Relaxed structures from a DFT study of an O vacancy near the interface of amorphous La2O3 on amorphous SiO2

They can include metastable forms and reference structures, such as a clean host or a free molecule. Learned potentials proposed many of the starting structures, and made any amorphous part.

A reaction's end (HLa36O123Si35, charge +1), relaxed in r2SCAN:
195
Lattice="11 0 0 0 11 0 0 0 26.0342" pbc="T T T"
Si 1.36 3.883 0.06
O 4.592 5.753 0.054
La 4.894 10.439 0.051
O 5.728 8.089 0.286
O 0.933 8.18 0.352
La 1.326 0.855 0.465
O 7.403 10.816 0.587
La 8.716 2.964 0.749
O 9.965 0.426 0.815
O 2.73 3.34 0.818
O 0.117 3.302 0.925
La 10.327 6.413 0.87
O 3.016 10.458 1.108
La 2.81 7.018 1.375
O 6.073 3.228 1.521
O 8.76 4.966 2.174
La 7.228 8.954 2.45
O 5.376 10.534 2.446
O 0.907 6.087 2.571
O 9.515 8.33 2.587
La 6.429 5.277 2.743
O 8.58 2.014 2.833
O 1.277 0.901 2.95
O 4.08 5.699 2.942
La 2.668 3.793 3.288
La 10.03 10.996 3.273
La 6.328 1.521 3.384
O 2.743 8.286 3.393
La 3.131 10.605 3.474
O 6.399 7.446 4.018
O 4.02 2.172 4.081
La 9.587 3.876 4.194
La 0.184 7.558 4.185
O 7.909 10.245 4.383
O 6.909 3.962 4.519
O 0.938 3.623 4.832
La 4.026 7.101 4.939
O 0.337 9.818 4.94
O 10.053 1.608 5.039
O 3.534 4.891 5.604
O 9.98 5.772 5.63
O 6.205 1.299 5.771
La 1.19 1.442 5.752
O 1.797 7.309 6.043
La 7.47 8.485 6.046
La 5.264 3.424 6.142
O 2.966 10.712 6.1
La 8.378 0.977 6.426
La 1.375 5.076 6.701
O 5.349 8.117 6.879
La 1.325 9.319 7.078
O 8.702 3.083 7.568
O 7.355 10.26 7.639
La 4.881 10.598 7.583
O 1.525 2.751 7.671
O 10.648 0.238 7.809
La 8.802 5.619 7.784
O 8.984 7.948 7.789
O 6.102 4.928 8.056
O 5.004 1.973 8.274
O 10.891 5.174 8.595
O 3.065 9.147 8.576
O 2.855 5.367 8.824
La 4.67 6.766 8.905
La 10.581 2.666 9.098
La 6.987 2.989 9.238
La 9.288 9.862 9.175
La 3.176 2.945 9.325
O 8.843 1.355 10.065
O 8.477 4.643 10.092
O 5.115 10.16 10.149
La 1.145 5.944 10.435
O 0.197 8.799 10.489
H 5.123 0.009 10.624
O 1.155 3.603 10.677
La 2.484 9.711 10.734
O 2.604 1.131 10.79
O 6.064 6.819 11.011
O 3.152 7.314 11.072
O 6.555 2.549 11.549
O 4.142 3.852 11.473
O 8.46 9.806 11.452
La 6.378 8.91 11.818
La 8.012 5.385 12.106
La 8.484 1.192 12.266
Si 5.369 3.257 12.386
La 2.053 2.514 12.529
O 10.622 6.274 12.605
La 10.255 8.776 12.694
La 4.185 6.161 12.758
O 0.006 1.496 12.944
O 1.524 9.642 13.036
O 5.954 4.566 13.139
O 1.906 5.063 13.105
O 8.839 3.425 13.231
O 4.64 2.134 13.335
O 8.133 7.63 13.372
Si 4.94 0.462 13.52
Si 0.559 5.65 13.787
O 5.644 7.751 13.89
O 9.578 10.699 14.023
O 3.435 0.154 14.201
Si 10.66 0.83 14.4
Si 2.131 10.216 14.412
Si 7.091 7.773 14.627
O 6.141 0.498 14.705
Si 9.464 3.535 14.711
O 10.753 4.547 14.673
O 0.977 6.887 14.824
O 1.004 0.202 15.106
O 9.979 2.077 15.249
O 2.564 8.93 15.32
O 3.519 6.357 15.381
O 7.314 9.198 15.368
O 8.29 4.133 15.679
O 7.384 6.615 15.722
Si 2.243 7.4 15.701
Si 6.702 10.584 15.922
O 5.642 4.763 16.169
Si 7.234 5.148 16.374
Si 4.228 5.421 16.576
O 7.854 0.366 16.749
O 3.103 4.314 16.938
O 5.451 10.273 16.904
O 2.084 7.364 17.314
O 0.964 2.909 17.739
O 4.466 6.426 17.823
O 7.591 5.168 17.966
Si 8.3 1.154 18.077
O 9.907 1.347 18.151
O 7.574 2.598 18.179
Si 2.386 3.54 18.169
Si 3.322 7.448 18.381
Si 5.188 9.899 18.444
O 3.915 8.924 18.516
O 3.411 2.374 18.606
Si 10.758 2.575 18.778
O 9.756 3.849 18.932
Si 8.133 3.949 18.891
O 6.532 9.186 19.051
O 4.838 0.239 19.284
O 7.866 0.381 19.421
O 1.992 4.537 19.393
Si 3.759 1.321 19.78
O 2.842 6.956 19.818
Si 7.599 9.927 20.03
O 0.379 2.205 20.238
O 2.422 0.547 20.261
O 9.039 9.21 20.259
O 7.589 4.059 20.411
Si 2.517 5.55 20.534
O 4.379 2.197 21.001
Si 1.099 1.016 21.083
O 3.864 4.866 21.108
O 0.339 8.224 21.224
O 0.031 10.819 21.17
Si 10.256 9.419 21.334
O 6.807 10.107 21.422
O 1.487 5.938 21.734
Si 4.385 3.554 21.874
Si 7.439 3.807 21.992
Si 1.339 7.483 22.264
O 2.872 8.078 22.271
O 5.868 3.85 22.41
O 1.636 1.526 22.527
O 8.006 2.35 22.469
O 8.149 4.992 22.813
O 9.554 9.411 22.782
Si 6.304 10.066 22.92
O 3.475 3.344 23.204
O 4.754 9.667 23.158
Si 3.873 8.338 23.493
O 6.383 0.531 23.605
Si 2.448 2.178 23.769
O 0.824 7.757 23.772
O 7.175 9.001 23.768
Si 7.567 1.636 23.869
O 4.904 7.156 23.859
O 9.013 7.111 24.039
Si 8.762 8.688 23.962
Si 8.327 5.652 24.275
O 8.807 0.837 24.566
O 1.339 2.951 24.693
O 3.373 1.321 24.786
O 0.971 10.327 24.761
O 7.008 2.702 24.915
O 3.04 8.639 24.869
O 6.894 5.935 25.023
Si 1.332 8.808 24.965
O 9.242 4.858 25.294
Si 5.552 6.81 25.334
O 9.184 9.292 25.401
La 4.871 3.477 25.66
O 1.38 5.46 25.904
Si 8.836 10.821 25.882

A reaction's end (HLa36O123Si35, charge +1), relaxed in r2SCAN:
195
Lattice="11 0 0 0 11 0 0 0 26.0342" pbc="T T T"
La 4.896 10.465 0.034
Si 1.33 3.893 0.088
O 5.687 8.11 0.274
O 0.882 8.205 0.302
La 1.313 0.839 0.452
O 7.379 10.841 0.564
O 9.932 0.466 0.82
La 8.687 2.99 0.795
O 0.079 3.29 0.927
O 2.703 3.359 0.85
La 10.299 6.45 0.9
O 3.003 10.377 1.067
La 2.773 7.122 1.357
O 5.976 3.318 1.594
O 8.752 4.991 2.197
O 5.367 10.627 2.446
La 7.237 9.056 2.504
O 0.867 6.13 2.602
O 9.526 8.388 2.636
La 6.427 5.388 2.803
O 1.238 0.858 2.879
O 8.511 2.031 2.898
O 4.096 5.867 2.923
La 10.038 0.055 3.279
La 2.741 3.983 3.284
La 6.258 1.639 3.447
O 2.601 8.317 3.395
La 3.131 10.593 3.437
O 6.381 7.551 4.053
La 9.651 3.962 4.206
La 0.213 7.617 4.244
O 3.76 2.189 4.259
O 7.929 10.265 4.436
O 6.806 4.032 4.53
O 1.012 3.766 4.808
O 10.19 1.725 5.012
La 3.994 7.289 4.997
O 0.361 9.929 5.008
La 1.384 1.599 5.556
O 3.614 5.053 5.597
O 9.927 5.83 5.629
O 6.228 1.418 5.779
O 3.243 10.326 5.9
La 7.476 8.456 6.093
O 1.777 7.434 6.19
La 8.435 0.992 6.348
La 5.272 3.525 6.263
La 1.514 5.127 6.794
O 5.329 8.105 6.941
La 1.387 9.589 7.048
O 1.62 2.708 7.575
O 8.708 3.051 7.575
O 7.423 10.297 7.604
La 4.953 10.571 7.602
O 10.56 0.287 7.778
La 8.847 5.573 7.832
O 8.868 7.89 7.896
O 6.309 4.946 8.044
O 5.096 1.998 8.328
O 10.966 5.055 8.623
O 2.773 10.802 8.683
O 2.934 5.399 8.784
La 10.602 2.575 8.966
La 4.87 6.675 8.976
La 9.312 9.856 9.145
La 7.034 2.948 9.312
La 3.094 2.231 9.404
O 4.979 9.18 9.836
O 8.868 1.34 10.06
O 8.516 4.575 10.159
La 1.341 5.681 10.443
O 0.282 8.906 10.451
O 1.228 3.317 10.673
La 2.594 9.676 10.74
O 6.174 6.619 11.086
O 3.187 7.171 11.111
O 2.836 0.933 11.349
O 8.469 9.777 11.396
O 4.132 3.695 11.491
O 6.477 2.269 11.623
La 6.353 8.811 11.584
La 8.555 1.119 12.243
La 8.096 5.365 12.154
Si 5.371 3.156 12.395
H 5.105 10.894 12.458
O 10.645 6.238 12.616
La 10.307 8.742 12.605
La 2.015 2.518 12.684
La 4.266 6.094 12.769
O 10.993 1.392 12.964
O 6.013 4.458 13.1
O 1.93 5.03 13.086
O 1.605 9.56 13.064
O 8.846 3.331 13.241
O 8.177 7.641 13.328
O 4.643 2.16 13.535
Si 4.865 0.569 13.759
Si 0.578 5.599 13.781
O 5.666 7.833 13.82
O 9.601 10.584 14.059
O 3.505 0.003 14.382
Si 10.661 0.734 14.422
Si 2.133 10.114 14.466
O 6.237 0.321 14.597
O 10.804 4.432 14.623
Si 7.117 7.771 14.555
Si 9.491 3.448 14.707
O 0.988 6.782 14.868
O 1.034 0.148 15.119
O 9.995 1.994 15.268
O 3.557 6.299 15.382
O 2.531 8.846 15.4
O 7.371 9.104 15.456
O 7.361 6.528 15.582
O 8.339 4.08 15.681
Si 2.253 7.298 15.732
Si 6.771 10.511 15.929
O 5.669 4.68 16.151
Si 7.258 5.105 16.326
Si 4.264 5.351 16.57
O 7.874 0.386 16.719
O 3.131 4.247 16.918
O 5.476 10.315 16.877
O 2.112 7.231 17.344
O 0.97 2.882 17.736
O 4.516 6.35 17.82
O 7.616 5.177 17.921
Si 8.297 1.166 18.07
O 9.903 1.34 18.172
O 7.58 2.614 18.171
Si 2.385 3.529 18.169
Si 3.377 7.382 18.371
O 3.941 8.875 18.414
Si 5.185 9.887 18.407
O 3.399 2.376 18.66
Si 10.762 2.573 18.781
O 9.769 3.856 18.911
Si 8.147 3.971 18.873
O 6.53 9.182 19.017
O 4.79 0.2 19.264
O 1.972 4.582 19.337
O 7.82 0.388 19.393
Si 3.74 1.29 19.806
O 2.943 6.943 19.837
Si 7.581 9.931 20.011
O 0.384 2.219 20.243
O 9.031 9.237 20.232
O 2.396 0.527 20.284
O 7.618 4.098 20.398
Si 2.521 5.542 20.515
O 4.388 2.131 21.036
Si 1.081 1.025 21.107
O 3.826 4.787 21.082
O 0.336 8.252 21.177
O 10.994 10.846 21.2
Si 10.238 9.431 21.323
O 6.782 10.095 21.399
O 1.484 5.961 21.695
Si 4.385 3.512 21.877
Si 7.443 3.849 21.982
Si 1.332 7.508 22.221
O 2.859 8.116 22.234
O 5.866 3.861 22.371
O 1.627 1.551 22.539
O 8.018 2.406 22.487
O 8.116 5.044 22.82
O 9.523 9.373 22.761
Si 6.284 10.106 22.902
O 4.73 9.717 23.14
O 3.494 3.33 23.222
Si 3.854 8.378 23.461
O 6.373 0.583 23.555
O 0.799 7.769 23.723
Si 2.442 2.189 23.79
O 4.903 7.208 23.819
O 7.15 9.059 23.778
Si 7.551 1.68 23.874
Si 8.728 8.711 23.973
O 8.947 7.135 24.106
Si 8.27 5.666 24.306
O 8.79 0.871 24.557
O 1.341 2.978 24.707
O 0.941 10.346 24.712
O 3.353 1.322 24.81
O 3.004 8.651 24.829
O 6.972 2.715 24.944
Si 1.298 8.826 24.916
O 6.817 5.917 25.032
O 9.182 4.87 25.325
Si 5.493 6.839 25.315
O 9.181 9.337 25.391
La 4.84 3.536 25.694
O 1.333 5.472 25.948
Si 8.816 10.859 25.873
O 4.479 5.807 26.026

A reaction's end (HLa36O123Si35, charge +1), relaxed in r2SCAN:
195
Lattice="11 0 0 0 11 0 0 0 26.0342" pbc="T T T"
O 4.536 5.804 0.015
La 4.917 10.471 0.026
Si 1.363 3.9 0.05
O 5.721 8.114 0.28
O 0.919 8.215 0.315
La 1.347 0.862 0.451
O 7.417 10.845 0.57
O 9.971 0.471 0.806
La 8.726 2.995 0.768
O 2.739 3.362 0.806
O 0.122 3.31 0.912
La 10.327 6.445 0.853
O 3.029 10.414 1.069
La 2.807 7.109 1.349
O 6.046 3.329 1.54
O 8.795 4.983 2.18
O 5.388 10.626 2.429
O 0.926 6.133 2.549
La 7.25 9.041 2.488
O 9.501 8.305 2.553
La 6.458 5.406 2.731
O 1.292 0.899 2.912
O 8.559 2.051 2.88
O 4.11 5.81 2.928
La 2.719 3.939 3.249
La 10.055 0.066 3.265
La 6.285 1.645 3.377
O 2.687 8.319 3.386
La 3.164 10.597 3.44
O 6.372 7.553 4.052
O 3.907 2.234 4.172
La 9.61 3.923 4.212
La 0.175 7.578 4.171
O 7.944 10.248 4.429
O 6.877 4.13 4.506
O 0.992 3.75 4.785
O 0.29 9.85 4.884
O 10.194 1.677 5.033
La 3.993 7.191 4.97
La 1.4 1.581 5.583
O 3.558 4.988 5.612
O 6.348 1.517 5.694
O 9.994 5.79 5.66
O 3.027 10.647 5.972
O 1.764 7.379 6.081
La 7.393 8.51 6.101
La 5.305 3.519 6.165
La 8.449 0.958 6.364
La 1.403 5.147 6.722
O 5.249 8.149 6.944
La 1.237 9.479 6.998
O 1.616 2.742 7.621
O 8.75 3.049 7.572
O 7.357 10.316 7.666
O 10.537 0.221 7.848
La 8.81 5.57 7.816
La 4.785 10.524 7.761
O 8.842 7.902 7.853
O 6.199 4.913 8.088
O 5.029 1.964 8.313
O 10.923 5.103 8.623
O 2.693 9.911 8.659
O 2.887 5.371 8.848
La 10.621 2.57 9.011
La 4.841 6.76 9.041
La 9.219 9.825 9.18
La 7.046 2.908 9.254
La 3.235 3.052 9.293
O 5.057 9.154 9.904
O 8.882 1.343 10.098
O 8.486 4.604 10.117
La 1.112 5.894 10.474
O 0.246 8.54 10.568
O 1.248 3.404 10.68
La 2.54 9.465 10.809
O 3.014 1.064 10.971
O 3.097 7.164 11.108
H 3.929 0.857 11.237
O 6.07 6.625 11.153
O 8.466 9.793 11.447
O 4.162 3.823 11.536
O 6.56 2.49 11.579
La 6.323 8.891 11.722
La 8.011 5.34 12.136
La 8.519 1.157 12.29
Si 5.391 3.203 12.433
La 2.074 2.603 12.655
O 10.61 6.199 12.652
La 10.238 8.711 12.709
La 4.25 6.104 12.81
O 0.105 1.473 13.013
O 1.505 9.632 13.073
O 5.977 4.479 13.23
O 1.898 5.01 13.15
O 8.874 3.37 13.257
O 4.634 2.078 13.365
O 8.136 7.595 13.365
Si 4.891 0.394 13.52
Si 0.549 5.602 13.837
O 5.636 7.77 13.896
O 9.6 10.678 14.013
O 3.42 0.127 14.274
Si 10.687 0.786 14.44
Si 2.118 10.178 14.456
O 6.168 0.381 14.621
Si 7.092 7.756 14.61
Si 9.474 3.482 14.744
O 10.774 4.484 14.727
O 0.975 6.842 14.857
O 0.992 0.132 15.188
O 9.985 2.025 15.284
O 2.572 8.879 15.333
O 3.528 6.317 15.397
O 7.356 9.144 15.413
O 8.292 4.085 15.696
O 7.37 6.562 15.677
Si 2.25 7.354 15.721
Si 6.718 10.541 15.902
O 5.643 4.715 16.192
Si 7.235 5.116 16.368
Si 4.235 5.384 16.595
O 7.837 0.383 16.719
O 3.101 4.283 16.943
O 5.454 10.268 16.88
O 2.09 7.319 17.331
O 0.96 2.886 17.739
O 4.477 6.393 17.837
O 7.604 5.167 17.958
Si 8.286 1.152 18.061
O 9.894 1.335 18.148
O 7.567 2.599 18.185
Si 2.375 3.525 18.179
Si 3.337 7.424 18.386
Si 5.19 9.886 18.42
O 3.922 8.904 18.488
O 3.403 2.369 18.632
Si 10.753 2.556 18.777
O 9.759 3.836 18.932
Si 8.137 3.95 18.889
O 6.533 9.171 19.028
O 4.832 0.221 19.265
O 7.845 0.371 19.396
O 1.972 4.542 19.384
Si 3.762 1.3 19.788
O 2.866 6.946 19.829
Si 7.598 9.914 20.007
O 0.381 2.187 20.233
O 9.047 9.211 20.227
O 2.426 0.526 20.271
O 7.597 4.083 20.408
Si 2.519 5.538 20.53
O 4.397 2.165 21.01
Si 1.102 1.005 21.088
O 3.862 4.83 21.082
O 0.343 8.217 21.191
O 0.031 10.811 21.18
Si 10.255 9.408 21.314
O 6.813 10.083 21.404
O 1.501 5.939 21.735
Si 4.393 3.534 21.865
Si 7.444 3.839 21.99
Si 1.347 7.493 22.24
O 2.875 8.1 22.245
O 5.87 3.853 22.402
O 1.642 1.531 22.524
O 8.03 2.397 22.48
O 8.126 5.041 22.81
O 9.54 9.38 22.754
Si 6.309 10.09 22.902
O 4.755 9.703 23.137
O 3.484 3.343 23.198
Si 3.875 8.37 23.465
O 6.396 0.565 23.562
O 0.819 7.781 23.741
Si 2.455 2.181 23.766
O 4.921 7.199 23.831
O 7.172 9.043 23.782
Si 7.575 1.665 23.866
Si 8.756 8.709 23.967
O 8.985 7.132 24.092
Si 8.299 5.667 24.288
O 8.819 0.862 24.548
O 1.349 2.962 24.686
O 0.972 10.358 24.726
O 3.381 1.327 24.785
O 3.034 8.658 24.837
O 7.004 2.706 24.932
Si 1.328 8.838 24.929
O 6.858 5.929 25.033
O 9.216 4.862 25.296
Si 5.531 6.843 25.32
O 9.21 9.333 25.385
La 4.875 3.536 25.651
O 1.374 5.476 25.894
Si 8.85 10.856 25.868

A reaction's end (HLa36O123Si35, charge +1), relaxed in r2SCAN:
195
Lattice="11 0 0 0 11 0 0 0 26.0342" pbc="T T T"
O 4.526 5.829 0.025
La 4.888 10.497 0.012
Si 1.346 3.881 0.053
O 5.697 8.149 0.268
O 0.901 8.198 0.282
La 1.308 0.842 0.463
O 7.387 10.829 0.558
O 9.942 0.438 0.846
La 8.685 2.997 0.779
O 2.714 3.352 0.83
O 0.093 3.269 0.884
La 10.302 6.452 0.866
O 3.003 10.401 1.083
La 2.769 7.127 1.373
O 6.007 3.35 1.566
O 8.759 4.999 2.191
O 5.365 10.666 2.439
La 7.199 9.073 2.506
O 0.865 6.151 2.578
O 9.477 8.375 2.624
La 6.417 5.421 2.764
O 1.234 0.852 2.943
O 8.519 2.06 2.896
O 4.067 5.837 2.948
La 10.004 0.059 3.302
La 2.701 3.951 3.273
La 6.246 1.67 3.431
O 2.599 8.332 3.426
La 3.148 10.617 3.45
O 6.304 7.579 4.077
O 3.828 2.209 4.186
La 9.6 3.942 4.213
La 0.136 7.597 4.23
O 7.852 10.301 4.443
O 6.826 4.126 4.532
O 0.974 3.746 4.808
La 3.918 7.224 5.012
O 0.177 9.861 5.029
O 10.15 1.708 5.065
La 1.354 1.591 5.613
O 3.519 5.009 5.633
O 9.965 5.777 5.686
O 6.247 1.532 5.77
O 3.003 10.586 5.971
La 7.295 8.528 6.125
La 5.275 3.57 6.245
O 1.713 7.407 6.197
La 8.386 0.985 6.38
La 1.366 5.122 6.775
O 5.152 8.167 6.998
La 1.201 9.536 7.074
O 8.668 3.033 7.646
O 1.518 2.719 7.674
O 7.265 10.347 7.678
La 4.731 10.6 7.763
O 10.406 0.241 7.91
La 8.752 5.561 7.856
O 8.681 7.892 7.883
O 6.204 4.961 8.095
O 4.947 2.016 8.38
O 10.874 5.097 8.657
O 2.584 10.423 8.741
O 2.879 5.231 8.871
La 10.484 2.515 9.095
La 4.811 6.727 9.072
La 9.068 9.846 9.191
La 3.104 2.935 9.391
La 6.982 2.894 9.361
O 4.921 9.178 9.996
O 8.683 1.331 10.172
O 8.426 4.608 10.183
O 0.243 8.452 10.444
La 1.062 5.932 10.461
La 2.489 9.47 10.743
O 1.127 3.384 10.75
O 3.061 7.155 11
O 6.029 6.632 11.191
O 8.373 9.751 11.465
O 3.069 0.951 11.609
O 4.024 3.859 11.61
O 6.441 2.573 11.692
La 6.277 8.858 11.838
H 5.406 0.174 12.044
La 7.939 5.291 12.211
La 8.308 1.057 12.496
Si 5.253 3.275 12.523
La 10.169 8.661 12.642
Si 4.207 0.683 12.73
O 10.515 6.204 12.724
O 10.959 1.356 12.819
La 1.781 2.779 12.763
La 4.177 6.173 12.807
O 1.456 9.359 12.998
O 1.863 5.17 13.093
O 8.845 3.316 13.296
O 5.833 4.534 13.332
O 8.085 7.596 13.317
O 4.494 2.117 13.464
O 3.68 10.555 13.765
Si 0.515 5.644 13.864
O 5.648 7.738 13.979
O 9.793 10.479 14.115
O 6.825 0.145 14.235
Si 10.801 0.695 14.307
Si 2.208 10.003 14.251
O 10.883 4.344 14.627
Si 7.131 7.696 14.649
Si 9.54 3.384 14.74
O 1.32 0.266 14.836
O 0.933 6.778 14.98
O 10.139 1.929 15.195
O 2.545 8.83 15.317
O 3.541 6.286 15.377
O 7.495 6.392 15.55
O 7.468 8.969 15.58
Si 6.967 10.525 15.706
O 8.421 3.967 15.77
Si 2.261 7.307 15.756
O 5.715 4.647 16.18
Si 7.316 5.018 16.359
Si 4.312 5.35 16.549
O 5.598 10.44 16.647
O 8.006 0.346 16.691
O 3.165 4.26 16.886
O 2.179 7.297 17.366
O 0.987 2.969 17.724
O 4.587 6.372 17.77
O 7.657 5.143 17.948
Si 8.377 1.14 18.033
O 9.985 1.354 18.148
O 7.641 2.585 18.157
Si 2.413 3.587 18.154
O 4.073 8.935 18.233
Si 5.299 9.988 18.169
Si 3.499 7.451 18.331
O 3.398 2.423 18.657
Si 10.815 2.585 18.785
O 6.615 9.27 18.843
Si 8.18 3.929 18.895
O 9.8 3.839 18.983
O 4.857 0.267 19.077
O 2.048 4.689 19.29
O 7.929 0.412 19.404
Si 3.811 1.294 19.732
O 3.123 7.015 19.823
Si 7.613 9.937 19.937
O 0.498 2.213 20.217
O 9.048 9.216 20.212
O 2.494 0.499 20.251
O 7.611 4.066 20.404
Si 2.645 5.609 20.474
O 4.471 2.117 20.978
O 3.907 4.78 21.043
Si 1.167 0.992 21.061
O 0.364 8.245 21.148
O 0.055 10.83 21.121
Si 10.27 9.431 21.276
O 6.752 10.034 21.306
O 1.603 6.012 21.657
Si 4.431 3.486 21.836
Si 7.468 3.85 21.991
Si 1.385 7.543 22.193
O 2.891 8.195 22.22
O 5.895 3.824 22.398
O 1.681 1.483 22.52
O 8.095 2.44 22.517
O 9.587 9.402 22.736
O 8.114 5.08 22.802
Si 6.332 10.088 22.835
O 3.513 3.298 23.166
O 4.781 9.737 23.157
O 6.462 0.565 23.475
Si 3.881 8.414 23.458
O 0.846 7.788 23.699
O 7.201 9.032 23.698
Si 2.475 2.16 23.761
O 4.897 7.217 23.826
Si 7.592 1.678 23.867
Si 8.78 8.719 23.931
O 9.014 7.143 24.085
Si 8.291 5.696 24.284
O 8.828 0.897 24.589
O 1.375 2.962 24.673
O 0.95 10.36 24.727
O 3.389 1.318 24.803
O 3.03 8.694 24.826
O 6.959 2.678 24.944
Si 1.322 8.839 24.905
O 6.85 5.975 25.023
O 9.181 4.872 25.306
Si 5.512 6.871 25.317
O 9.196 9.344 25.362
La 4.85 3.553 25.666
O 1.345 5.463 25.929
Si 8.831 10.852 25.878

A reaction's end (HLa36O123Si35, charge +1), relaxed in r2SCAN:
195
Lattice="11 0 0 0 11 0 0 0 26.0342" pbc="T T T"
O 4.545 5.827 0.032
La 4.913 10.497 0.019
Si 1.362 3.898 0.08
O 5.718 8.145 0.266
O 0.886 8.204 0.292
La 1.331 0.847 0.461
O 7.404 10.843 0.547
O 9.956 0.467 0.825
La 8.704 3 0.785
O 2.731 3.357 0.844
O 0.109 3.3 0.92
La 10.316 6.441 0.905
O 3.022 10.39 1.07
La 2.785 7.148 1.358
O 6.019 3.335 1.553
O 8.768 4.981 2.2
O 5.38 10.655 2.427
La 7.232 9.063 2.485
O 0.897 6.14 2.599
O 9.512 8.353 2.623
La 6.415 5.418 2.752
O 1.246 0.82 2.905
O 8.518 2.034 2.892
O 4.074 5.861 2.927
La 10.033 0.038 3.28
La 2.686 4.007 3.272
La 6.261 1.679 3.408
O 2.602 8.341 3.409
La 3.169 10.601 3.438
O 6.335 7.569 4.029
La 9.598 3.934 4.238
O 3.734 2.213 4.252
La 0.171 7.587 4.262
O 7.906 10.261 4.424
O 6.761 4.079 4.486
O 0.97 3.767 4.809
O 10.185 1.691 5.013
La 3.945 7.256 4.999
O 0.241 9.866 5.048
La 1.399 1.596 5.54
O 3.537 5.042 5.598
O 9.925 5.814 5.647
O 6.259 1.496 5.723
O 3.099 10.452 5.961
La 7.383 8.46 6.081
La 5.218 3.519 6.219
O 1.733 7.429 6.234
La 8.409 0.948 6.322
La 1.453 5.102 6.808
O 5.231 8.111 6.917
La 1.264 9.591 7.077
O 8.71 3.035 7.538
O 1.582 2.669 7.597
O 7.299 10.3 7.599
La 4.831 10.507 7.691
O 10.456 0.244 7.808
La 8.802 5.565 7.834
O 8.765 7.88 7.868
O 6.258 4.942 7.995
O 4.996 1.979 8.311
O 10.914 5.002 8.649
O 2.882 5.236 8.833
O 2.647 10.82 8.809
La 10.536 2.491 8.963
La 4.79 6.623 8.984
La 6.995 2.925 9.232
La 9.153 9.833 9.157
La 3.048 2.278 9.418
O 4.844 9.077 9.77
O 8.773 1.326 10.068
O 8.409 4.612 10.127
O 0.133 8.838 10.392
La 1.251 5.602 10.462
O 1.161 3.186 10.744
La 2.432 9.496 10.719
O 5.984 6.579 11.119
O 3.021 7.147 11.056
O 8.27 9.767 11.382
O 6.449 2.454 11.511
O 3.991 3.692 11.519
O 3.068 0.852 11.571
La 6.156 8.854 11.644
La 7.925 5.303 12.14
La 8.364 1.108 12.279
Si 5.263 3.131 12.379
La 10.117 8.697 12.572
O 10.543 6.211 12.664
Si 4.17 0.388 12.768
La 1.892 2.607 12.822
La 4.186 6.081 12.761
O 10.984 1.358 13.019
O 1.359 9.465 12.996
O 1.85 5.043 13.083
O 8.798 3.311 13.227
O 5.851 4.409 13.177
O 8.061 7.578 13.303
O 4.643 1.947 13.356
Si 0.5 5.593 13.812
O 5.582 7.742 13.862
O 9.432 10.589 13.976
O 3.119 0.153 14.077
Si 10.532 0.669 14.43
Si 1.941 10.078 14.365
O 6.74 0.608 14.635
H 5.96 1.187 14.623
O 10.812 4.332 14.6
Si 7.042 7.754 14.562
Si 9.443 3.413 14.694
O 0.932 6.735 14.926
O 2.528 8.824 15.233
O 0.792 10.934 15.176
O 9.888 1.947 15.275
O 3.525 6.29 15.345
O 7.324 9.14 15.366
O 7.346 6.576 15.649
O 8.328 4.123 15.651
Si 2.239 7.313 15.694
Si 6.942 10.594 15.918
O 5.67 4.683 16.133
Si 7.249 5.123 16.333
Si 4.266 5.369 16.529
O 5.567 10.51 16.791
O 8.086 0.196 16.896
O 3.138 4.263 16.879
O 2.153 7.325 17.311
O 0.987 2.944 17.759
O 4.54 6.383 17.758
O 7.611 5.148 17.926
O 7.668 2.575 18.137
Si 8.405 1.129 18.168
Si 2.413 3.581 18.158
O 10.003 1.338 18.292
Si 3.443 7.459 18.309
O 4.042 8.941 18.276
Si 5.256 9.995 18.296
O 3.42 2.427 18.651
Si 10.817 2.623 18.84
Si 8.165 3.947 18.868
O 9.79 3.88 18.949
O 6.604 9.291 18.905
O 4.823 0.257 19.215
O 2.043 4.676 19.299
O 7.879 0.464 19.542
Si 3.77 1.329 19.782
O 3.047 7.031 19.797
Si 7.601 9.953 20.007
O 9.053 9.252 20.222
O 2.433 0.554 20.267
O 0.476 2.308 20.295
O 7.606 4.069 20.384
Si 2.606 5.629 20.474
O 4.413 2.17 21.016
Si 1.129 1.054 21.107
O 3.884 4.841 21.068
O 0.382 8.314 21.157
O 0.009 10.9 21.166
Si 10.266 9.476 21.3
O 6.735 9.978 21.367
O 1.551 6.033 21.644
Si 4.409 3.548 21.861
Si 7.463 3.859 21.977
Si 1.374 7.565 22.197
O 2.899 8.177 22.234
O 5.89 3.866 22.387
O 8.069 2.435 22.491
O 1.68 1.52 22.556
O 9.56 9.411 22.745
O 8.134 5.071 22.796
Si 6.318 10.081 22.892
O 3.503 3.359 23.198
O 4.767 9.733 23.211
O 6.446 0.574 23.491
Si 3.877 8.394 23.482
O 0.829 7.799 23.7
Si 2.481 2.201 23.786
O 4.91 7.207 23.829
O 7.194 9.045 23.767
Si 7.593 1.683 23.859
Si 8.779 8.721 23.954
O 9.012 7.145 24.079
Si 8.308 5.689 24.282
O 8.833 0.891 24.56
O 1.371 2.98 24.701
O 0.972 10.361 24.724
O 3.408 1.354 24.81
O 3.019 8.651 24.847
O 6.982 2.696 24.934
Si 1.315 8.835 24.915
O 6.863 5.963 25.018
O 9.203 4.875 25.306
Si 5.532 6.864 25.32
O 9.22 9.349 25.375
La 4.864 3.554 25.667
O 1.371 5.478 25.946
Si 8.846 10.865 25.865
